Relaxed structures: P4/nmm CaHI(001) on I-42d CuInSe2(110)

6 cells of CaHI(001) on 2 of CuInSe2(110), with [100] along [1-10]; the film is strained by +2.0% and −3.5% in the plane and +1.1% along its normal. The learned potential PET-MAD placed the film on the substrate, for up to three pairs of terminations. DFT then relaxed up to 6 Å on each side of the interface, with the rest of the substrate held and the rest of the film rigid, and the same atoms of each slab alone.

The interface (36 Ca, 22 Cu, 36 H, 36 I, 22 In and 44 Se atoms), relaxed in r2SCAN+rVV10:
196
Lattice="4.7131 6.689 0 -9.4933 6.689 0 0 0 60.48" pbc="T T F"
Se -6.941 7.616 6.708
Se 0.162 7.616 6.708
Se -2.388 4.078 6.875
Se -4.778 10.767 6.875
In -9.012 6.515 7.579
In -1.908 6.515 7.579
Cu -6.826 9.763 7.596
Cu 0.277 9.763 7.596
Cu -6.184 6.815 8.817
Cu 0.919 6.815 8.817
Se -5.91 4.343 8.92
Se 1.193 4.343 8.92
In -1.187 3.265 9.021
In -3.577 9.954 9.021
Se -3.761 7.378 9.152
Se 3.342 7.378 9.152
Se -7.209 7.451 10.921
Se -0.106 7.451 10.921
In -4.744 3.377 11.044
In 2.359 3.377 11.044
Cu -2.399 6.683 11.027
Cu 4.705 6.683 11.027
Se -2.302 4.273 11.178
Se -4.692 10.962 11.178
Se -1.115 0.937 12.969
Se -3.506 7.626 12.969
Cu -1.195 3.345 13.092
In -5.942 6.689 13.092
In 1.161 6.689 13.092
Cu -3.585 10.034 13.092
Se 1.099 4.08 13.216
Se -1.291 10.769 13.216
Se -2.453 4.08 15.014
Se -4.843 10.769 15.014
In 0 0 15.138
Cu -4.747 3.344 15.138
Cu 2.357 3.344 15.138
In -2.39 6.689 15.138
Se -7.057 7.626 15.261
Se 0.046 7.626 15.261
Se -5.862 4.282 17.06
Se 1.241 4.282 17.06
In -1.195 3.345 17.183
Cu -5.942 6.689 17.183
Cu 1.161 6.689 17.183
In -3.585 10.034 17.183
Se -3.648 7.424 17.307
Se 3.455 7.424 17.307
Se -7.199 7.424 19.105
Se -0.096 7.424 19.105
Cu 0 0 19.229
In -4.747 3.344 19.229
In 2.357 3.344 19.229
Cu -2.39 6.689 19.229
Se -2.31 4.282 19.353
Se -4.701 10.971 19.353
Se -1.115 0.937 21.151
Se -3.506 7.626 21.151
Cu -1.195 3.345 21.275
In -5.942 6.689 21.275
In 1.161 6.689 21.275
Cu -3.585 10.034 21.275
Se 1.099 4.08 21.398
Se -1.291 10.769 21.398
Se -2.435 4.059 23.198
Se -4.856 10.778 23.169
Cu -4.729 3.336 23.314
In -2.39 6.663 23.302
In 4.676 6.693 23.331
Cu 2.337 3.384 23.364
Se -7.098 7.654 23.421
Se 0.038 7.618 23.457
Se -5.832 4.388 25.182
Se 1.221 4.38 25.258
In -3.494 10.051 25.282
In -1.171 3.358 25.391
Se -3.717 7.452 25.406
Cu -6.088 6.826 25.451
Se 3.362 7.437 25.474
Cu 0.98 6.82 25.555
Cu -9.154 6.454 26.76
Cu -2.094 6.536 26.821
In -6.802 9.614 26.806
In 0.162 9.784 27.019
Se -4.645 10.885 27.444
Se -2.324 4.295 27.523
Se -7.121 7.243 27.533
Se -0.085 7.36 27.598
I -0.872 10.606 30.308
I -3.236 7.252 30.393
I -0.021 4.982 30.524
I 2.339 8.34 30.516
I -6.408 9.497 30.588
I -4.058 12.819 30.628
Ca -2.813 4.459 32.014
Ca -0.461 7.797 31.997
Ca 0.337 2.231 32.146
Ca 2.693 5.577 32.15
Ca -5.972 6.686 32.051
Ca -3.623 10.018 32.06
H -1.651 6.137 33.249
H 0.693 9.489 33.235
H -1.262 3.36 33.311
H 1.517 3.902 33.33
H -4.397 5.557 33.255
H 1.091 6.707 33.305
H 3.869 7.251 33.333
H -7.543 7.793 33.319
H -4.788 8.345 33.274
H -2.025 8.915 33.251
H -5.196 11.126 33.328
H -2.41 11.675 33.262
Ca -0.073 5.024 34.513
Ca -3.215 7.238 34.5
Ca 2.28 8.37 34.508
Ca -6.379 9.466 34.521
Ca -0.858 10.582 34.519
Ca -4.019 12.808 34.5
I 0.346 2.226 36.091
I -2.818 4.455 36.091
I 2.703 5.57 36.091
I -5.983 6.685 36.091
I -0.462 7.8 36.091
I -3.626 10.03 36.091
I -0.054 5.012 39.303
I -3.219 7.241 39.303
I 2.303 8.356 39.303
I -6.383 9.471 39.303
I -0.862 10.586 39.303
I -4.026 12.816 39.303
Ca 0.35 2.224 40.893
Ca -2.815 4.454 40.893
Ca 2.706 5.569 40.893
Ca -5.979 6.684 40.893
Ca -0.458 7.799 40.893
Ca -3.623 10.028 40.893
H -1.232 3.337 42.132
H 1.525 3.899 42.112
H -4.396 5.567 42.132
H -1.639 6.129 42.112
H 1.125 6.681 42.132
H 3.882 7.244 42.112
H -7.561 7.796 42.132
H -4.803 8.359 42.112
H -2.04 8.911 42.132
H 0.717 9.474 42.112
H -5.204 11.141 42.132
H -2.447 11.703 42.112
Ca -0.057 5.013 43.35
Ca -3.222 7.243 43.35
Ca 2.299 8.358 43.35
Ca -6.386 9.472 43.35
Ca -0.865 10.587 43.35
Ca -4.03 12.817 43.35
I 0.346 2.226 44.941
I -2.818 4.455 44.941
I 2.703 5.57 44.941
I -5.983 6.685 44.941
I -0.462 7.8 44.941
I -3.626 10.03 44.941
I -0.054 5.012 48.153
I -3.219 7.241 48.153
I 2.303 8.356 48.153
I -6.383 9.471 48.153
I -0.862 10.586 48.153
I -4.026 12.816 48.153
Ca 0.35 2.224 49.743
Ca -2.815 4.454 49.743
Ca 2.706 5.569 49.743
Ca -5.979 6.684 49.743
Ca -0.458 7.799 49.743
Ca -3.623 10.028 49.743
H -1.233 3.34 50.977
H 1.529 3.9 50.96
H -4.398 5.57 50.977
H -1.636 6.13 50.96
H 1.123 6.685 50.977
H 3.885 7.244 50.96
H -7.562 7.799 50.977
H -4.8 8.359 50.96
H -2.041 8.914 50.977
H 0.721 9.474 50.96
H -5.205 11.144 50.977
H -2.444 11.704 50.96
Ca -0.054 5.016 52.195
Ca -3.219 7.246 52.195
Ca 2.302 8.361 52.195
Ca -6.383 9.475 52.195
Ca -0.862 10.59 52.195
Ca -4.027 12.82 52.195
I 0.351 2.229 53.8
I -2.813 4.459 53.8
I 2.708 5.574 53.8
I -5.978 6.689 53.8
I -0.457 7.804 53.8
I -3.621 10.033 53.8

The strained slab of P4/nmm CaHI(001) alone (36 Ca, 36 H and 36 I atoms), relaxed in r2SCAN+rVV10:
108
Lattice="4.7131 6.689 0 -9.4933 6.689 0 0 0 38.4" pbc="T T F"
I -0.059 5.015 7.535
I -3.222 7.243 7.533
I 2.298 8.36 7.534
I -6.386 9.474 7.533
I -0.867 10.586 7.533
I -4.03 12.819 7.535
Ca 0.345 2.228 9.138
Ca -2.82 4.458 9.137
Ca 2.7 5.573 9.139
Ca -5.984 6.687 9.138
Ca -0.463 7.803 9.139
Ca -3.629 10.03 9.136
H -1.237 3.342 10.372
H 1.522 3.897 10.355
H -4.402 5.57 10.372
H -1.641 6.128 10.355
H 1.118 6.687 10.371
H 3.881 7.242 10.356
H -7.565 7.799 10.373
H -4.806 8.356 10.355
H -2.046 8.916 10.373
H 0.715 9.472 10.355
H -5.209 11.146 10.372
H -2.449 11.701 10.355
Ca -0.06 5.013 11.591
Ca -3.223 7.242 11.59
Ca 2.298 8.357 11.592
Ca -6.387 9.473 11.592
Ca -0.867 10.586 11.59
Ca -4.03 12.816 11.589
I 0.348 2.223 13.159
I -2.816 4.453 13.159
I 2.705 5.568 13.159
I -5.981 6.683 13.159
I -0.46 7.798 13.159
I -3.624 10.027 13.159
I -0.052 5.009 16.37
I -3.216 7.239 16.37
I 2.304 8.354 16.37
I -6.381 9.469 16.37
I -0.86 10.584 16.37
I -4.024 12.813 16.37
Ca 0.352 2.222 17.96
Ca -2.813 4.452 17.96
Ca 2.708 5.567 17.96
Ca -5.977 6.682 17.96
Ca -0.456 7.796 17.96
Ca -3.621 10.026 17.96
H -1.23 3.335 19.2
H 1.527 3.897 19.179
H -4.394 5.564 19.2
H -1.637 6.127 19.179
H 1.127 6.679 19.2
H 3.884 7.242 19.179
H -7.559 7.794 19.2
H -4.801 8.356 19.179
H -2.038 8.909 19.2
H 0.72 9.471 19.179
H -5.202 11.139 19.2
H -2.445 11.701 19.179
Ca -0.055 5.011 20.418
Ca -3.22 7.241 20.418
Ca 2.301 8.355 20.418
Ca -6.384 9.47 20.418
Ca -0.863 10.585 20.418
Ca -4.028 12.815 20.418
I 0.348 2.223 22.009
I -2.816 4.453 22.009
I 2.705 5.568 22.009
I -5.981 6.683 22.009
I -0.46 7.798 22.009
I -3.624 10.027 22.009
I -0.052 5.009 25.22
I -3.216 7.239 25.22
I 2.304 8.354 25.22
I -6.381 9.469 25.22
I -0.86 10.584 25.22
I -4.024 12.813 25.22
Ca 0.352 2.222 26.81
Ca -2.813 4.452 26.81
Ca 2.708 5.567 26.81
Ca -5.977 6.682 26.81
Ca -0.456 7.796 26.81
Ca -3.621 10.026 26.81
H -1.231 3.338 28.044
H 1.531 3.898 28.027
H -4.396 5.567 28.044
H -1.634 6.127 28.027
H 1.125 6.682 28.044
H 3.887 7.242 28.027
H -7.56 7.797 28.044
H -4.798 8.357 28.027
H -2.039 8.912 28.044
H 0.723 9.472 28.027
H -5.204 11.142 28.044
H -2.442 11.701 28.027
Ca -0.052 5.014 29.262
Ca -3.217 7.243 29.262
Ca 2.304 8.358 29.262
Ca -6.381 9.473 29.262
Ca -0.86 10.588 29.262
Ca -4.025 12.818 29.262
I 0.353 2.227 30.867
I -2.812 4.457 30.867
I 2.709 5.572 30.867
I -5.976 6.686 30.867
I -0.455 7.801 30.867
I -3.619 10.031 30.867
